Relaxed structures from a DFT study of interstitial Ni in B4C (Cm)

They can include metastable forms and reference structures, such as a clean host or a free molecule. Learned potentials proposed many of the starting structures, and made any amorphous part.

A periodic cell (B96C24Ni, charge -4, net moment 2 μB), relaxed in r2SCAN with forces of up to 0.15 eV/Å left:
121
Lattice="-4.8622 0 8.8409 -8.7521 -5.594 -0.0004 8.7521 -5.594 0.0004" pbc="T T T"
B -8.748 -5.599 0.025
C -7.016 -5.603 0.002
B 0.958 -7.05 0.441
B 0.888 -9.764 0.542
B -3.484 -6.943 0.523
B 5.27 -6.936 0.484
B -3.483 -4.204 0.514
B 0.907 -4.152 0.517
B 5.282 -4.227 0.492
B 0.88 -1.448 0.562
B -1.968 -9.297 1.335
B -1.95 -7.504 1.323
B -0.474 -6.54 1.342
B 2.463 -6.486 1.253
B 2.45 -4.684 1.294
B -1.964 -3.693 1.332
B -1.98 -1.894 1.339
B -0.552 -10.284 1.445
B -4.935 -7.499 1.426
B 3.841 -7.457 1.381
B -6.374 -6.526 1.393
B -6.368 -4.706 1.365
B -0.505 -4.699 1.352
B -4.955 -3.68 1.402
B 3.843 -3.705 1.399
B -0.563 -0.912 1.454
B 1.096 -7.091 2.146
B -3.426 -6.99 2.24
B 5.315 -6.95 2.248
B -3.459 -4.188 2.243
B 1.056 -4.185 2.249
B 5.345 -4.212 2.249
B 0.942 -9.765 2.311
B 0.901 -1.486 2.35
B 1.924 -5.616 2.71
B -2.523 -8.4 2.792
B 0.231 -5.738 2.826
B -6.903 -5.61 2.821
B -2.555 -2.748 2.809
B -4.338 -8.387 2.882
B -8.718 -5.598 2.926
B -4.357 -2.784 2.882
C -3.395 -5.609 2.959
C 1.037 -8.39 3.073
C 5.468 -5.579 3.087
Ni -1.496 -4.961 3.106
C 0.961 -2.887 3.168
B 4.128 -5.585 3.554
B -0.286 -7.904 3.696
B -4.511 -5.55 3.846
B -0.402 -3.358 3.834
C -1.655 -8.44 4.11
C -0.331 -6.414 4.122
C -5.956 -5.57 4.122
C 2.798 -5.586 4.072
C -1.706 -2.659 4.134
B -2.444 -11.162 4.44
C -5.078 -8.376 4.386
B 1.914 -8.368 4.398
C -9.452 -5.565 4.413
C -5.086 -2.777 4.394
B 1.917 -2.794 4.418
B -2.749 -5.565 4.496
B -1.578 -9.742 4.934
B -1.687 -7.023 4.873
B 2.822 -6.95 4.937
B 2.807 -4.214 4.939
B -5.94 -6.937 4.956
B -5.966 -4.208 4.962
B -1.634 -4.029 4.961
B -1.567 -1.371 4.95
B 0.015 -6.38 5.686
B -4.435 -9.282 5.762
B -4.432 -7.493 5.784
B -8.805 -6.466 5.772
B -8.813 -4.666 5.764
B -0.088 -4.503 5.773
B -4.458 -3.654 5.796
B -4.426 -1.874 5.776
B -3.008 -10.259 5.868
B -7.368 -7.453 5.861
B 1.381 -7.44 5.889
B -3.026 -6.498 5.889
B -3.062 -4.61 5.878
B -7.397 -3.663 5.858
B 1.372 -3.65 5.899
B -3.005 -0.871 5.879
B -1.462 -6.978 6.625
B -1.488 -9.738 6.692
B -10.238 -6.974 6.701
B -5.859 -6.952 6.698
B 2.902 -6.946 6.693
B -5.881 -4.191 6.703
B 2.893 -4.207 6.695
B -1.511 -4.107 6.705
B -0.606 -5.527 7.132
B -4.981 -8.391 7.21
B -9.361 -5.564 7.215
B -4.998 -2.771 7.226
B -6.757 -8.368 7.332
B -11.161 -5.573 7.345
B -2.399 -5.551 7.292
B -6.78 -2.768 7.324
C -1.317 -8.345 7.489
C -5.722 -5.577 7.513
C 3.04 -5.579 7.529
C -1.351 -2.73 7.548
B -2.665 -8.379 7.922
B 1.663 -5.596 7.894
B -2.692 -2.812 7.986
B -7.035 -5.542 8.095
C -3.991 -8.433 8.461
C -8.411 -5.573 8.502
C 0.342 -5.577 8.451
C -4.03 -2.786 8.499
B -9.21 -8.373 8.832
C -7.482 -8.39 8.805
B -0.477 -8.367 8.817
B -4.79 -5.603 8.789
C -3.06 -5.597 8.762
C -7.507 -2.746 8.788

A periodic cell (B96C24Ni, charge -3, net moment 1 μB), relaxed in r2SCAN with forces of up to 0.15 eV/Å left:
121
Lattice="-4.8622 0 8.8409 -8.7521 -5.594 -0.0004 8.7521 -5.594 0.0004" pbc="T T T"
B -8.743 -5.599 0.024
C -7.012 -5.602 0.004
B 0.955 -7.045 0.438
B 0.887 -9.761 0.542
B -3.475 -6.952 0.519
B 5.265 -6.935 0.496
B -3.494 -4.206 0.51
B 5.276 -4.229 0.494
B 0.911 -4.145 0.52
B 0.88 -1.448 0.564
B -1.972 -9.304 1.34
B -1.952 -7.513 1.33
B -0.479 -6.545 1.347
B 2.449 -6.488 1.265
B -0.518 -4.689 1.335
B 2.433 -4.685 1.297
B -1.971 -3.671 1.314
B -1.982 -1.882 1.34
B -0.553 -10.284 1.445
B -4.931 -7.492 1.423
B 3.835 -7.467 1.387
B -6.373 -6.521 1.392
B -6.372 -4.705 1.366
B -4.958 -3.681 1.403
B 3.838 -3.702 1.4
B -0.561 -0.908 1.454
B 1.081 -7.094 2.148
B -3.42 -6.993 2.244
B -3.458 -4.19 2.239
B 0.939 -9.762 2.31
B 5.322 -6.951 2.254
B 1.016 -4.186 2.267
B 5.336 -4.214 2.254
B 0.905 -1.478 2.349
B 1.913 -5.612 2.717
B -2.523 -8.403 2.795
B 0.212 -5.757 2.835
B -6.912 -5.607 2.819
B -2.553 -2.755 2.802
B -4.339 -8.389 2.882
B -8.722 -5.595 2.925
B -4.36 -2.783 2.88
C -3.377 -5.613 2.98
C 1.032 -8.39 3.074
C 5.46 -5.583 3.092
Ni -1.482 -4.875 3.087
C 0.976 -2.872 3.172
B 4.128 -5.577 3.585
B -0.292 -7.911 3.699
B -4.544 -5.53 3.778
B -0.361 -3.313 3.861
C -1.658 -8.449 4.114
C -0.341 -6.419 4.129
C -5.961 -5.568 4.118
C 2.789 -5.584 4.076
C -1.692 -2.672 4.128
B -2.44 -11.168 4.44
C -5.073 -8.378 4.387
B 1.912 -8.366 4.396
C -9.45 -5.569 4.412
C -5.087 -2.772 4.393
B 1.934 -2.793 4.417
B -2.685 -5.562 4.489
B -1.576 -9.749 4.934
B -1.685 -7.035 4.88
B 2.818 -6.948 4.942
B 2.807 -4.217 4.944
B -1.562 -1.377 4.949
B -5.931 -6.94 4.951
B -5.962 -4.201 4.955
B -1.631 -4.034 4.972
B 0.018 -6.38 5.692
B -4.431 -9.285 5.76
B -4.427 -7.495 5.778
B -8.802 -6.468 5.771
B -8.813 -4.668 5.765
B -0.085 -4.508 5.773
B -4.454 -3.657 5.791
B -4.426 -1.876 5.778
B -3.005 -10.265 5.866
B -7.364 -7.453 5.86
B 1.38 -7.444 5.891
B -3.022 -6.491 5.884
B -3.067 -4.626 5.876
B -7.396 -3.666 5.855
B 1.378 -3.648 5.897
B -3.001 -0.879 5.878
B -1.462 -6.979 6.629
B -1.487 -9.74 6.692
B -10.237 -6.978 6.701
B -5.852 -6.959 6.691
B 2.9 -6.95 6.699
B -5.876 -4.191 6.695
B 2.895 -4.209 6.696
B -1.504 -4.107 6.704
B -0.608 -5.531 7.137
B -4.977 -8.391 7.209
B -9.362 -5.566 7.216
B -4.994 -2.775 7.226
B -6.756 -8.37 7.333
B -11.16 -5.574 7.347
B -2.407 -5.541 7.293
B -6.775 -2.777 7.327
C -1.313 -8.347 7.49
C -5.716 -5.582 7.499
C 3.038 -5.58 7.532
C -1.352 -2.733 7.546
B -2.663 -8.382 7.921
B 1.668 -5.604 7.921
B -7.052 -5.571 7.995
B -2.691 -2.797 7.991
C -3.99 -8.429 8.46
C -8.393 -5.577 8.499
C 0.34 -5.58 8.455
C -4.03 -2.784 8.502
B -9.215 -8.377 8.832
C -7.483 -8.39 8.807
B -0.472 -8.368 8.814
B -4.819 -5.605 8.797
C -3.084 -5.575 8.766
C -7.495 -2.764 8.803

A periodic cell (B96C24Ni, charge -1, net moment 1 μB), relaxed in r2SCAN with forces of up to 0.15 eV/Å left:
121
Lattice="-4.8622 0 8.8409 -8.7521 -5.594 -0.0004 8.7521 -5.594 0.0004" pbc="T T T"
B 0.869 -9.744 0.513
B 0.871 -7.041 0.512
B 5.243 -6.954 0.52
B -3.479 -6.948 0.511
B -3.505 -4.23 0.519
B 0.822 -4.158 0.501
B 5.274 -4.238 0.513
B 0.823 -1.441 0.505
B -1.976 -9.288 1.348
B -1.973 -7.497 1.342
B 2.374 -6.522 1.342
B -6.338 -6.413 1.322
B 2.413 -4.771 1.327
B -6.378 -4.669 1.347
B -2.002 -3.698 1.345
B -2.004 -1.897 1.339
B -0.572 -10.27 1.431
B 3.803 -7.488 1.424
B -4.869 -7.419 1.422
B -0.571 -6.512 1.428
B -0.591 -4.701 1.433
B 3.878 -3.757 1.428
B -4.95 -3.697 1.429
Ni 2.131 -2.789 1.438
B -0.595 -0.891 1.434
B -3.396 -9.814 2.28
B 0.933 -9.75 2.265
B -3.398 -6.96 2.279
B 0.936 -7.03 2.263
B 5.314 -6.966 2.27
B -3.436 -4.218 2.268
B 0.892 -4.209 2.307
B 0.88 -1.391 2.315
B -2.527 -8.388 2.792
B -6.957 -5.574 2.788
B 1.799 -5.618 2.789
B -2.566 -2.793 2.789
B -4.314 -8.391 2.912
B -8.754 -5.572 2.91
B 0.006 -5.618 2.911
B -4.359 -2.795 2.894
C 1.078 -8.388 3.09
C -3.292 -5.587 3.104
C 5.455 -5.595 3.104
C 1.072 -2.805 3.164
B -0.269 -8.392 3.545
B -4.65 -5.601 3.539
B 4.103 -5.59 3.554
B -0.27 -2.783 3.636
C -1.593 -8.388 4.088
C -5.987 -5.596 4.063
C 2.764 -5.595 4.066
C -1.635 -2.794 4.081
C -5.046 -8.391 4.398
B 1.939 -8.392 4.409
C -9.461 -5.585 4.397
B -2.433 -5.585 4.43
C -0.706 -5.598 4.399
C -5.082 -2.796 4.382
B -2.434 -0.006 4.429
B -6.804 -8.395 4.455
B -1.56 -9.75 4.944
B -5.929 -6.956 4.937
B -1.555 -7.027 4.945
B 2.812 -6.954 4.933
B -5.939 -4.236 4.928
B 2.819 -4.233 4.938
B -1.569 -4.141 4.956
B -1.566 -1.446 4.955
B -4.418 -9.294 5.762
B -4.412 -7.495 5.762
B 1.363 -7.477 5.836
B -8.81 -6.506 5.768
B -0.053 -6.483 5.761
B -8.809 -4.702 5.757
B -0.058 -4.68 5.765
B -7.391 -3.705 5.836
B -4.433 -3.699 5.753
B -4.432 -1.9 5.753
B -2.999 -10.276 5.852
B -7.374 -7.481 5.86
B -2.997 -6.501 5.856
B -3.006 -4.682 5.855
B 1.376 -3.701 5.864
B -3.006 -0.908 5.858
B -1.487 -9.763 6.689
B -5.847 -6.968 6.686
B -1.483 -7.013 6.689
B 2.877 -6.966 6.676
B -5.877 -4.22 6.672
B -1.498 -4.151 6.707
B 2.902 -4.219 6.687
B -1.497 -1.438 6.707
B -4.978 -8.391 7.2
B -9.368 -5.597 7.206
B -0.612 -5.585 7.206
B -5.018 -2.797 7.171
B -6.767 -8.389 7.32
B -11.163 -5.593 7.321
B -2.409 -5.591 7.319
B -6.799 -2.797 7.304
C -1.347 -8.387 7.51
C -5.733 -5.593 7.506
C 3.026 -5.591 7.509
C -1.375 -2.792 7.543
B -2.708 -8.394 7.938
B -7.076 -5.586 7.971
B 1.685 -5.609 7.988
B -2.65 -2.805 8.286
C -4.11 -2.8 8.434
C -4.034 -8.394 8.489
C -8.407 -5.584 8.491
C 0.347 -5.599 8.492
B -9.168 -8.389 8.804
C -7.463 -8.387 8.806
B -0.493 -8.392 8.834
C -11.891 -5.575 8.805
B -4.876 -5.606 8.834
C -3.145 -5.612 8.803
B 3.878 -5.586 8.836
C -7.509 -2.798 8.811

A periodic cell (B96C24Ni, charge +1, net moment 1 μB), relaxed in r2SCAN with forces of up to 0.16 eV/Å left:
121
Lattice="-4.8622 0 8.8409 -8.7521 -5.594 -0.0004 8.7521 -5.594 0.0004" pbc="T T T"
B 0.867 -9.743 0.514
B 0.868 -7.04 0.512
B 5.245 -6.955 0.521
B -3.471 -6.94 0.51
B -3.507 -4.232 0.52
B 0.811 -4.176 0.493
B 5.282 -4.249 0.512
B 0.814 -1.422 0.496
B -1.982 -9.288 1.344
B -1.982 -7.498 1.341
B 2.379 -6.523 1.343
B -6.369 -6.409 1.327
B 2.371 -4.779 1.324
B -6.376 -4.665 1.344
B -2.007 -3.697 1.343
B -2.006 -1.899 1.342
B -0.57 -10.271 1.429
B -4.848 -7.473 1.432
B 3.808 -7.486 1.427
B -0.569 -6.509 1.431
B -0.599 -4.701 1.433
B -4.946 -3.696 1.429
B 3.905 -3.705 1.436
Ni 2.133 -2.795 1.398
B -0.597 -0.891 1.436
B 0.937 -9.752 2.272
B -3.4 -6.954 2.288
B 0.939 -7.029 2.269
B 5.314 -6.967 2.273
B -3.438 -4.217 2.27
B 0.887 -4.21 2.3
B 5.35 -4.23 2.288
B 0.889 -1.384 2.303
B -2.52 -8.39 2.801
B -6.943 -5.569 2.796
B 1.809 -5.616 2.794
B -2.567 -2.796 2.789
B -4.291 -8.388 2.931
B -8.75 -5.569 2.914
B 0.001 -5.62 2.913
B -4.359 -2.796 2.902
C 1.075 -8.39 3.092
C -3.296 -5.586 3.103
C 5.455 -5.598 3.105
C 1.059 -2.796 3.147
B -0.255 -8.39 3.602
B -4.638 -5.577 3.586
B 4.112 -5.609 3.587
B -0.294 -2.799 3.587
C -1.594 -8.391 4.095
C -5.985 -5.592 4.072
C 2.765 -5.592 4.072
C -1.628 -2.796 4.083
B -6.801 -8.392 4.445
C -5.064 -8.389 4.395
B 1.941 -8.39 4.414
C -9.457 -5.589 4.401
B -2.432 -5.589 4.427
C -0.707 -5.596 4.4
C -5.083 -2.795 4.386
B -2.431 -0.006 4.426
B -1.561 -7.029 4.949
B 2.81 -6.953 4.937
B -5.93 -6.95 4.941
B -5.94 -4.231 4.935
B 2.823 -4.237 4.941
B -1.562 -9.753 4.951
B -1.563 -4.153 4.951
B -1.562 -1.441 4.951
B -4.42 -9.294 5.759
B -4.419 -7.491 5.757
B 1.364 -7.48 5.843
B -8.804 -6.5 5.768
B -0.055 -6.492 5.763
B -8.806 -4.698 5.762
B -0.052 -4.691 5.766
B -7.388 -3.704 5.844
B -4.432 -3.697 5.753
B -4.432 -1.898 5.752
B -3.002 -10.281 5.85
B -7.374 -7.48 5.858
B -3.002 -6.497 5.853
B -3.006 -4.679 5.854
B 1.378 -3.705 5.861
B -3.006 -0.91 5.856
B -1.488 -9.766 6.694
B -5.855 -6.967 6.686
B -1.488 -7.014 6.692
B 2.879 -6.966 6.681
B -5.873 -4.219 6.678
B -1.49 -4.162 6.699
B 2.898 -4.219 6.685
B -1.489 -1.43 6.698
B -4.976 -8.39 7.2
B -9.368 -5.595 7.21
B -0.615 -5.591 7.209
B -5.014 -2.796 7.177
B -6.759 -8.391 7.32
B -11.164 -5.594 7.319
B -2.411 -5.592 7.319
B -6.796 -2.797 7.313
C -1.353 -8.39 7.513
C -5.736 -5.594 7.504
C 3.019 -5.591 7.506
C -1.344 -2.796 7.526
B -2.698 -8.39 7.975
B -7.083 -5.576 7.963
B 1.672 -5.61 7.966
B -2.659 -2.794 8.131
C -4.083 -2.796 8.445
C -4.034 -8.392 8.493
C -8.411 -5.585 8.495
C 0.342 -5.601 8.494
B -9.162 -8.392 8.799
C -7.464 -8.391 8.807
B -0.49 -8.391 8.834
C -11.898 -5.576 8.803
B -4.893 -5.613 8.831
C -3.148 -5.612 8.801
B 3.862 -5.578 8.833
C -7.512 -2.795 8.81

A periodic cell (B96C24Ni, charge +3, net moment 1 μB), relaxed in r2SCAN with forces of up to 0.19 eV/Å left:
121
Lattice="-4.8622 0 8.8409 -8.7521 -5.594 -0.0004 8.7521 -5.594 0.0004" pbc="T T T"
B 0.873 -9.763 0.514
B -3.506 -6.969 0.514
B 0.879 -7.046 0.51
B 5.21 -6.94 0.526
B -3.539 -4.266 0.522
B 0.897 -4.172 0.499
B 5.249 -4.24 0.514
B 0.901 -1.447 0.503
B -1.995 -9.303 1.332
B -1.995 -7.506 1.328
B -6.356 -6.51 1.338
B 2.376 -6.503 1.334
B -6.377 -4.711 1.332
B 2.395 -4.704 1.333
B -2.054 -3.739 1.317
B -2.057 -1.876 1.32
B -0.573 -10.284 1.427
B -4.942 -7.496 1.423
B 3.794 -7.494 1.443
B -0.572 -6.523 1.424
B -0.555 -4.732 1.412
B -4.958 -3.712 1.444
B 3.809 -3.714 1.426
B -0.55 -0.886 1.422
B 0.947 -9.765 2.268
B -7.765 -7.016 2.293
B -3.428 -6.981 2.259
B 0.947 -7.041 2.264
B 5.294 -6.97 2.291
B -3.456 -4.24 2.288
B 0.98 -4.197 2.291
B 5.325 -4.229 2.26
Ni -0.616 -2.807 2.353
B -2.547 -8.402 2.779
B -6.925 -5.588 2.798
B 1.824 -5.623 2.796
B -4.337 -8.402 2.888
B -8.717 -5.579 2.91
B 0.031 -5.635 2.903
B -4.386 -2.809 2.924
B -2.597 -2.807 2.87
C 1.079 -8.402 3.087
C -3.304 -5.616 3.088
C 5.447 -5.595 3.093
C 1.075 -2.814 3.149
B -0.265 -8.403 3.565
B -4.646 -5.608 3.565
B 4.104 -5.599 3.566
C -1.605 -8.402 4.071
C -5.983 -5.596 4.081
C 2.765 -5.609 4.079
C -1.527 -2.808 4.123
B -6.741 -8.399 4.409
C -5.038 -8.398 4.386
C -9.458 -5.576 4.378
B -2.443 -5.624 4.402
C -0.708 -5.633 4.372
B 6.31 -5.589 4.405
B -6.814 -2.808 4.414
C -5.088 -2.806 4.401
B 0.103 -2.84 4.56
B -1.564 -9.753 4.936
B -1.56 -7.051 4.932
B 2.813 -6.968 4.944
B -5.923 -6.944 4.932
B 2.829 -4.263 4.931
B -5.937 -4.239 4.944
B -1.564 -4.202 4.927
B -1.556 -1.415 4.93
B -8.835 -6.496 5.727
B -0.04 -6.515 5.748
B -0.089 -4.711 5.713
B -3.005 -10.292 5.845
B -4.432 -9.31 5.753
B -7.386 -7.5 5.822
B -4.43 -7.497 5.754
B 1.373 -7.494 5.845
B -3.003 -6.512 5.846
B -8.795 -4.693 5.752
B -3.015 -4.694 5.841
B -7.38 -3.712 5.847
B -4.433 -3.708 5.764
B 1.369 -3.698 5.821
B -4.433 -1.909 5.763
B -3.011 -0.923 5.843
B -1.482 -9.774 6.688
B -5.863 -6.967 6.694
B -1.473 -7.025 6.684
B 2.884 -6.98 6.691
B -5.867 -4.227 6.69
B -1.498 -4.184 6.69
B 2.888 -4.243 6.693
B -1.497 -1.428 6.69
B -5.012 -8.402 7.209
B -9.36 -5.608 7.209
B -0.603 -5.597 7.203
B -4.989 -2.807 7.211
B -6.804 -8.401 7.324
B -11.156 -5.607 7.317
B -2.405 -5.601 7.313
B -6.789 -2.807 7.319
C -1.361 -8.394 7.514
C -5.74 -5.604 7.511
C 3.013 -5.604 7.511
C -1.345 -2.807 7.494
B -2.712 -8.405 7.984
B -7.079 -5.59 8.001
B 1.674 -5.618 8.004
B -2.692 -2.806 7.967
C -4.056 -8.405 8.486
C -8.422 -5.608 8.498
C 0.33 -5.598 8.496
C -4.025 -2.808 8.492
C -7.515 -8.401 8.804
C -11.874 -5.603 8.805
B -4.85 -5.609 8.818
C -3.12 -5.607 8.802
B -9.247 -2.806 8.833
C -7.53 -2.808 8.803
B -0.492 -2.808 8.83
B -4.853 -0.012 8.821

A periodic cell (B96C24Ni, charge +3, net moment 3 μB), relaxed in r2SCAN with forces of up to 0.18 eV/Å left:
121
Lattice="-4.8622 0 8.8409 -8.7521 -5.594 -0.0004 8.7521 -5.594 0.0004" pbc="T T T"
B 0.868 -9.758 0.519
B -3.509 -6.97 0.514
B 0.869 -7.049 0.517
B 5.199 -6.938 0.514
B -3.547 -4.27 0.512
B 0.908 -4.182 0.506
B 5.247 -4.239 0.514
B 0.905 -1.44 0.51
B -1.998 -9.299 1.332
B -1.998 -7.508 1.329
B -6.35 -6.497 1.337
B 2.372 -6.511 1.338
B -6.379 -4.705 1.336
B 2.404 -4.717 1.336
B -2.077 -3.737 1.302
B -2.085 -1.882 1.297
B -0.576 -10.276 1.434
B -4.943 -7.498 1.43
B 3.794 -7.501 1.446
B -0.578 -6.527 1.435
B -0.54 -4.743 1.437
B -4.956 -3.708 1.447
B 3.81 -3.715 1.431
B -0.544 -0.863 1.435
Ni -0.585 -2.787 2.221
B 0.948 -9.76 2.274
B -7.747 -7.009 2.301
B -3.428 -6.981 2.263
B 0.946 -7.045 2.273
B 5.299 -6.97 2.288
B -3.45 -4.24 2.287
B 0.995 -4.209 2.299
B 5.327 -4.23 2.262
B -2.545 -8.402 2.781
B -6.918 -5.582 2.804
B 1.833 -5.631 2.802
B -2.57 -2.809 2.841
B -4.331 -8.403 2.898
B -8.718 -5.571 2.922
B 0.034 -5.643 2.917
B -4.373 -2.81 2.93
C 1.077 -8.403 3.097
C -3.299 -5.616 3.089
C 5.453 -5.597 3.092
C 1.116 -2.819 3.151
B -0.266 -8.403 3.584
B -4.639 -5.608 3.571
B 4.111 -5.597 3.571
C -1.609 -8.402 4.076
C -5.976 -5.595 4.085
C 2.773 -5.611 4.084
C -1.509 -2.807 4.132
B -6.703 -8.398 4.393
C -5.017 -8.399 4.4
C -9.46 -5.583 4.39
B -2.445 -5.618 4.411
C -0.71 -5.626 4.384
B 6.307 -5.596 4.414
B -6.81 -2.808 4.419
C -5.083 -2.807 4.405
B 0.084 -2.842 4.38
B -1.567 -9.755 4.94
B -1.563 -7.049 4.937
B 2.814 -6.968 4.948
B -5.914 -6.945 4.938
B 2.839 -4.262 4.936
B -5.934 -4.239 4.948
B -1.586 -4.189 4.938
B -1.576 -1.427 4.94
B -8.831 -6.493 5.727
B -0.086 -4.714 5.715
B -4.426 -9.309 5.765
B -7.388 -7.499 5.808
B -4.424 -7.497 5.765
B 1.37 -7.492 5.845
B -0.046 -6.515 5.755
B -8.8 -4.695 5.756
B -7.382 -3.713 5.848
B -4.432 -3.709 5.77
B 1.364 -3.696 5.806
B -4.433 -1.907 5.769
B -3.008 -10.292 5.853
B -3.004 -6.513 5.854
B -3.02 -4.7 5.85
B -3.016 -0.917 5.853
B -1.488 -9.774 6.69
B -5.868 -6.969 6.694
B -1.48 -7.026 6.687
B 2.882 -6.98 6.694
B -5.87 -4.227 6.694
B -1.501 -4.184 6.689
B 2.881 -4.239 6.691
B -1.497 -1.431 6.69
B -5.016 -8.401 7.211
B -9.362 -5.609 7.205
B -0.607 -5.597 7.2
B -4.993 -2.807 7.218
B -6.81 -8.4 7.314
B -11.158 -5.608 7.319
B -2.404 -5.603 7.317
B -6.795 -2.807 7.313
C -1.372 -8.399 7.514
C -5.739 -5.602 7.516
C 3.012 -5.604 7.514
C -1.353 -2.808 7.5
B -2.724 -8.401 7.975
B -7.083 -5.603 7.989
B 1.668 -5.607 7.991
B -2.699 -2.806 7.972
C -4.063 -8.402 8.493
C -8.424 -5.614 8.494
C 0.327 -5.595 8.494
C -4.034 -2.809 8.505
C -7.518 -8.4 8.8
B -0.509 -8.402 8.83
C -11.872 -5.601 8.81
B -4.856 -5.61 8.821
C -3.118 -5.609 8.809
C -7.549 -2.807 8.783
B -0.496 -2.81 8.831
B -4.856 -0.006 8.82

A periodic cell (B96C24Ni, charge -2), relaxed in r2SCAN with forces of up to 0.14 eV/Å left:
121
Lattice="-4.8622 0 8.8409 -8.7521 -5.594 -0.0004 8.7521 -5.594 0.0004" pbc="T T T"
B 4.363 -8.381 0.009
B 0.874 -9.776 0.533
B 0.883 -7.003 0.518
B 5.249 -6.97 0.514
B -3.509 -4.194 0.506
B 0.853 -4.185 0.498
B 0.884 -1.462 0.511
B -3.617 -6.831 0.553
B 5.204 -4.328 0.592
B -1.971 -7.543 1.298
B -6.363 -6.523 1.337
B 2.384 -6.494 1.345
B -6.365 -4.71 1.336
B 2.366 -4.701 1.324
B -2.004 -3.705 1.338
B -1.998 -1.913 1.342
B -4.953 -7.527 1.425
B 3.805 -7.486 1.44
B -0.587 -4.697 1.416
B -4.948 -3.701 1.438
B 3.799 -3.734 1.427
B -0.556 -0.948 1.431
B -0.572 -10.359 1.519
B -2.058 -9.488 1.499
B -0.575 -6.505 1.456
B 0.933 -4.188 2.244
B -3.424 -6.987 2.254
B 0.947 -7.023 2.265
B 5.243 -4.29 2.31
B -7.79 -4.201 2.278
B -3.43 -4.225 2.264
B -3.434 -1.398 2.275
B 0.958 -1.446 2.258
B -2.555 -8.432 2.772
B -6.911 -5.613 2.774
B 1.814 -5.598 2.781
B -2.558 -2.809 2.789
B -4.344 -8.419 2.89
B -8.697 -5.636 2.923
B 0.027 -5.595 2.895
B -4.357 -2.811 2.911
C 1.069 -8.407 3.093
C 5.44 -5.666 3.143
C -3.27 -5.606 3.087
C 1.083 -2.821 3.061
B -4.618 -5.597 3.523
B -0.281 -8.403 3.554
B 4.099 -5.571 3.572
B -0.255 -2.809 3.557
C -5.952 -5.575 4.036
C -1.611 -8.389 4.08
C 2.754 -5.603 4.07
C -1.591 -2.803 4.075
C -5.054 -8.402 4.344
C -9.443 -5.604 4.396
B -2.412 -5.595 4.407
C -0.685 -5.595 4.39
B -6.814 -2.807 4.427
C -5.081 -2.803 4.403
B 1.972 -2.803 4.359
B -2.42 -0.024 4.425
B -1.554 -9.761 4.935
B -1.537 -7.028 4.935
B -5.885 -6.949 4.856
B -1.549 -4.161 4.944
B 2.821 -4.243 4.919
B 2.808 -6.958 4.952
B -5.938 -4.245 4.951
B -1.543 -1.45 4.953
B -4.41 -9.311 5.724
B -4.382 -7.491 5.682
B -7.337 -7.448 5.72
B -2.993 -10.3 5.836
B -8.782 -6.487 5.754
B -2.978 -6.5 5.822
B -0.036 -6.496 5.767
B -8.797 -4.699 5.762
B -3 -4.689 5.842
B -0.038 -4.696 5.757
B -4.446 -3.719 5.781
B 1.382 -3.689 5.796
B -4.441 -1.907 5.776
B 1.372 -7.493 5.855
B -7.381 -3.715 5.855
B -2.994 -0.928 5.859
B -5.778 -6.925 6.559
B -1.484 -9.774 6.683
B -1.477 -7.018 6.68
B 2.857 -6.97 6.713
B -5.906 -4.262 6.727
B -1.477 -4.176 6.692
B 2.904 -4.228 6.666
B -1.469 -1.433 6.701
B -6.809 -8.273 7.137
B -4.931 -8.349 7.105
B -9.352 -5.585 7.23
B -0.596 -5.605 7.218
B -5.001 -2.815 7.209
B -11.154 -5.606 7.311
B -2.404 -5.6 7.307
B -6.796 -2.811 7.329
C -1.352 -8.395 7.506
C -5.835 -5.65 7.508
C 2.957 -5.608 7.53
C -1.329 -2.808 7.529
B -2.69 -8.388 7.99
B -2.664 -2.812 8.022
B -7.188 -6.125 8.094
B 1.67 -5.244 8.214
C -4.013 -8.358 8.498
C -7.426 -7.669 8.463
C 0.295 -5.645 8.52
C -8.485 -5.497 8.55
C -4.025 -2.817 8.486
Ni -5.95 -9.01 8.766
B -9.079 -8.395 8.794
C -11.888 -5.603 8.801
B -4.92 -5.62 8.807
C -3.139 -5.599 8.8
C -7.51 -2.798 8.819
B -4.867 -0.037 8.825
